Relaxed structures: R-3m CdCl2(0001) on P-3m1 Ba5Ta4O15(0001)

7 cells of CdCl2(0001) on 3 of Ba5Ta4O15(0001), with [41-50] along [1-100]; the film is strained by −1.5% and −1.5% in the plane and +1.8% along its normal. The learned potential PET-MAD placed the film on the substrate, for up to three pairs of terminations. DFT then relaxed up to 6 Å on each side of the interface, with the rest of the substrate held and the rest of the film rigid, and the same atoms of each slab alone.

The interface (30 Ba, 28 Cd, 56 Cl, 90 O and 24 Ta atoms), relaxed in r2SCAN+rVV10:
228
Lattice="0 10.0095 0 -8.6685 -5.0047 0 0 0 60.48" pbc="T T F"
Ba -8.667 -1.664 7.589
Ba -2.888 -1.664 7.589
Ba -5.778 3.341 7.589
O -7.263 -4.183 7.902
O -5.778 -1.631 7.908
O -7.197 0.809 7.905
O -4.373 0.821 7.902
O -1.418 0.809 7.905
O -8.667 3.374 7.908
O -2.888 3.374 7.908
O -4.308 5.813 7.905
O -1.484 5.826 7.902
Ta -5.781 0.002 8.751
Ta -0.002 0.002 8.751
Ta -2.891 5.006 8.751
Ba -5.78 -3.336 9.918
Ba -2.891 1.669 9.918
Ba -0.002 6.674 9.918
O -7.253 -0.853 10.221
O -4.303 -0.851 10.219
O -5.78 1.703 10.222
O -0.001 1.703 10.222
O -7.193 4.154 10.219
O -4.363 4.152 10.221
O -1.414 4.154 10.219
O -2.891 6.708 10.222
O -1.474 9.156 10.221
Ta -2.889 -1.667 11.265
Ta -5.779 3.337 11.265
Ta 0 3.337 11.265
O -7.224 -2.502 12.49
O -4.334 -2.502 12.49
Ba -5.779 0 12.49
O -2.889 0 12.49
Ba 0 0 12.49
O -7.224 2.502 12.49
O -4.334 2.502 12.49
O -1.445 2.502 12.49
O -5.779 5.005 12.49
Ba -2.889 5.005 12.49
O 0 5.005 12.49
O -1.445 7.507 12.49
Ta -5.779 -3.337 13.713
Ta -2.889 1.668 13.713
Ta 0 6.673 13.713
O -7.21 -4.162 14.742
O -5.779 -1.685 14.742
O -7.238 0.842 14.742
O -4.32 0.842 14.742
O -1.459 0.842 14.742
O -2.889 3.32 14.742
O -4.348 5.847 14.742
O -1.431 5.847 14.742
O 0 8.325 14.742
Ba -2.889 -1.668 14.987
Ba -5.779 3.337 14.987
Ba 0 3.337 14.987
Ta -5.779 0 16.191
Ta 0 0 16.191
Ta -2.889 5.005 16.191
O -7.203 -0.822 17.047
O -4.355 -0.822 17.047
O -1.424 -0.822 17.047
O -5.779 1.644 17.047
O 0 1.644 17.047
O -7.245 4.183 17.047
O -4.313 4.183 17.047
O -1.466 4.183 17.047
O -2.889 6.649 17.047
Ba -5.779 -3.337 17.576
Ba -2.889 1.668 17.576
Ba 0 6.673 17.576
Ba -2.889 -1.668 19.185
Ba -5.779 3.337 19.185
Ba 0 3.337 19.185
O -7.245 -4.183 19.715
O -5.779 -1.644 19.715
O -7.203 0.822 19.715
O -4.355 0.822 19.715
O -1.424 0.822 19.715
O -2.889 3.361 19.715
O -4.313 5.827 19.715
O -1.466 5.827 19.715
O 0 8.365 19.715
Ta -5.779 0 20.571
Ta 0 0 20.571
Ta -2.889 5.005 20.571
Ba -5.779 -3.337 21.775
Ba -2.889 1.668 21.775
Ba 0 6.673 21.775
O -7.238 -0.842 22.02
O -4.32 -0.842 22.02
O -1.459 -0.842 22.02
O -5.779 1.684 22.02
O 0 1.685 22.02
O -7.21 4.162 22.02
O -4.348 4.163 22.02
O -1.431 4.162 22.02
O -2.889 6.689 22.02
Ta -2.889 -1.668 23.048
Ta -5.779 3.337 23.048
Ta 0 3.337 23.048
O -7.224 -2.502 24.272
O -4.334 -2.502 24.272
Ba -5.779 0 24.272
O -2.889 0 24.272
Ba 0 0 24.272
O -7.224 2.502 24.272
O -4.334 2.502 24.272
O -1.445 2.502 24.272
O -5.779 5.005 24.272
Ba -2.889 5.005 24.272
O 0 5.005 24.272
O -1.445 7.507 24.272
Ta -5.779 -3.337 25.484
Ta -2.889 1.668 25.485
Ta 0 6.673 25.486
O -5.827 -1.702 26.543
O -4.283 0.811 26.542
O -7.228 0.892 26.542
O -1.45 0.894 26.542
O -2.939 3.306 26.536
O -7.169 5.813 26.542
O -1.391 5.809 26.537
O -4.336 5.898 26.535
O -0.051 8.307 26.541
Ba -8.666 -1.672 26.839
Ba -2.887 -1.665 26.835
Ba -5.784 3.337 26.835
Ta -5.78 0.003 28.004
Ta -0.001 -0.001 28.012
Ta -2.889 5.002 27.993
O -4.388 4.359 28.847
O -2.702 6.623 28.845
O -8.477 -3.386 28.863
O -4.467 -0.963 28.86
O -7.272 -0.648 28.864
O -1.498 -0.647 28.863
O -5.595 1.62 28.864
O -7.362 4.026 28.859
O -1.585 4.03 28.855
Ba -2.902 1.674 29.15
Ba -5.761 6.679 29.129
Ba -0.007 6.661 29.149
Cl -5.622 0.012 32.126
Cl -6.871 -3.585 32.234
Cl -1.88 0.735 32.211
Cl -8.12 2.892 32.22
Cl -4.357 3.586 32.168
Cl -0.672 4.332 32.175
Cl -3.155 7.143 32.176
Cd -7.274 -1.377 33.613
Cd -3.584 -0.718 33.598
Cd -6.005 2.144 33.595
Cd -2.317 2.892 33.662
Cd -8.517 5.015 33.735
Cd -4.774 5.725 33.674
Cd -1.097 6.44 33.683
Cl -5.227 -2.123 35.102
Cl -7.665 0.748 35.108
Cl -3.965 1.423 35.095
Cl -0.245 2.188 35.118
Cl -6.427 4.276 35.114
Cl -1.528 8.593 35.124
Cl -2.732 5.013 35.154
Cl -7.276 -1.415 38.091
Cl -3.561 -0.7 38.091
Cl -6.037 2.16 38.091
Cl -2.322 2.875 38.091
Cl -8.514 5.02 38.091
Cl -4.799 5.735 38.091
Cl -1.084 6.45 38.091
Cd -5.211 -2.13 39.561
Cd -7.688 0.73 39.561
Cd -3.973 1.445 39.561
Cd -0.258 2.16 39.561
Cd -6.449 4.305 39.561
Cd -2.734 5.02 39.561
Cd -1.496 8.595 39.561
Cl -6.862 -3.56 41.03
Cl -5.624 0.015 41.03
Cl -1.909 0.73 41.03
Cl -8.101 2.875 41.03
Cl -4.386 3.59 41.03
Cl -0.67 4.305 41.03
Cl -3.147 7.164 41.03
Cl -5.212 -2.13 43.984
Cl -7.688 0.73 43.984
Cl -3.973 1.445 43.984
Cl -0.258 2.16 43.984
Cl -6.45 4.305 43.984
Cl -2.735 5.02 43.984
Cl -1.497 8.595 43.984
Cd -6.862 -3.56 45.454
Cd -5.624 0.015 45.454
Cd -1.909 0.73 45.454
Cd -8.101 2.875 45.454
Cd -4.386 3.59 45.454
Cd -0.67 4.305 45.454
Cd -3.147 7.165 45.454
Cl -7.275 -1.415 46.924
Cl -3.56 -0.7 46.924
Cl -6.037 2.16 46.924
Cl -2.321 2.875 46.924
Cl -8.513 5.019 46.924
Cl -4.798 5.734 46.924
Cl -1.083 6.449 46.924
Cl -6.862 -3.558 49.884
Cl -5.623 0.017 49.884
Cl -1.908 0.732 49.884
Cl -8.1 2.877 49.884
Cl -4.385 3.592 49.884
Cl -0.67 4.307 49.884
Cl -3.147 7.167 49.884
Cd -7.273 -1.413 51.349
Cd -3.558 -0.698 51.349
Cd -6.035 2.162 51.349
Cd -2.319 2.877 51.349
Cd -8.511 5.021 51.349
Cd -4.796 5.736 51.349
Cd -1.081 6.451 51.349
Cl -5.207 -2.128 52.82
Cl -7.684 0.731 52.82
Cl -3.969 1.446 52.82
Cl -0.254 2.161 52.82
Cl -6.446 4.306 52.82
Cl -2.731 5.021 52.82
Cl -1.492 8.596 52.82

The strained slab of R-3m CdCl2(0001) alone (28 Cd and 56 Cl atoms), relaxed in r2SCAN+rVV10:
84
Lattice="0 10.0095 0 -8.6685 -5.0047 0 0 0 34.56" pbc="T T F"
Cl -6.86 -3.56 6.954
Cl -5.622 0.014 6.957
Cl -1.909 0.729 6.956
Cl -8.099 2.874 6.957
Cl -4.384 3.59 6.955
Cl -0.669 4.304 6.956
Cl -3.146 7.163 6.955
Cd -7.273 -1.415 8.43
Cd -3.558 -0.701 8.43
Cd -6.034 2.159 8.428
Cd -2.319 2.874 8.427
Cd -8.51 5.02 8.429
Cd -4.796 5.735 8.427
Cd -1.082 6.449 8.428
Cl -5.209 -2.131 9.895
Cl -7.687 0.73 9.895
Cl -3.971 1.444 9.895
Cl -0.256 2.159 9.895
Cl -6.446 4.304 9.894
Cl -2.734 5.018 9.893
Cl -1.493 8.594 9.895
Cl -7.272 -1.416 12.876
Cl -3.557 -0.701 12.876
Cl -6.034 2.159 12.876
Cl -2.319 2.874 12.876
Cl -8.511 5.019 12.876
Cl -4.795 5.734 12.876
Cl -1.08 6.449 12.876
Cd -5.208 -2.131 14.346
Cd -7.684 0.729 14.346
Cd -3.969 1.444 14.346
Cd -0.254 2.159 14.346
Cd -6.446 4.304 14.346
Cd -2.731 5.019 14.346
Cd -1.493 8.594 14.346
Cl -6.859 -3.561 15.816
Cl -5.62 0.014 15.816
Cl -1.905 0.729 15.816
Cl -8.097 2.874 15.816
Cl -4.382 3.589 15.816
Cl -0.667 4.304 15.816
Cl -3.144 7.164 15.816
Cl -5.208 -2.13 18.77
Cl -7.685 0.729 18.77
Cl -3.97 1.444 18.77
Cl -0.255 2.159 18.77
Cl -6.447 4.304 18.77
Cl -2.732 5.019 18.77
Cl -1.493 8.594 18.77
Cd -6.859 -3.561 20.24
Cd -5.62 0.014 20.24
Cd -1.905 0.729 20.24
Cd -8.097 2.874 20.24
Cd -4.382 3.589 20.24
Cd -0.667 4.304 20.24
Cd -3.144 7.164 20.24
Cl -7.271 -1.416 21.709
Cl -3.556 -0.701 21.709
Cl -6.033 2.159 21.709
Cl -2.318 2.874 21.709
Cl -8.51 5.019 21.709
Cl -4.795 5.734 21.709
Cl -1.08 6.449 21.709
Cl -6.858 -3.558 24.669
Cl -5.62 0.017 24.669
Cl -1.905 0.731 24.669
Cl -8.097 2.876 24.669
Cl -4.381 3.591 24.669
Cl -0.666 4.306 24.669
Cl -3.143 7.166 24.669
Cd -7.269 -1.414 26.134
Cd -3.554 -0.699 26.134
Cd -6.031 2.161 26.134
Cd -2.316 2.876 26.134
Cd -8.508 5.021 26.134
Cd -4.793 5.736 26.134
Cd -1.078 6.451 26.134
Cl -5.204 -2.129 27.606
Cl -7.681 0.73 27.606
Cl -3.966 1.445 27.606
Cl -0.251 2.16 27.606
Cl -6.442 4.305 27.606
Cl -2.727 5.02 27.606
Cl -1.489 8.595 27.606
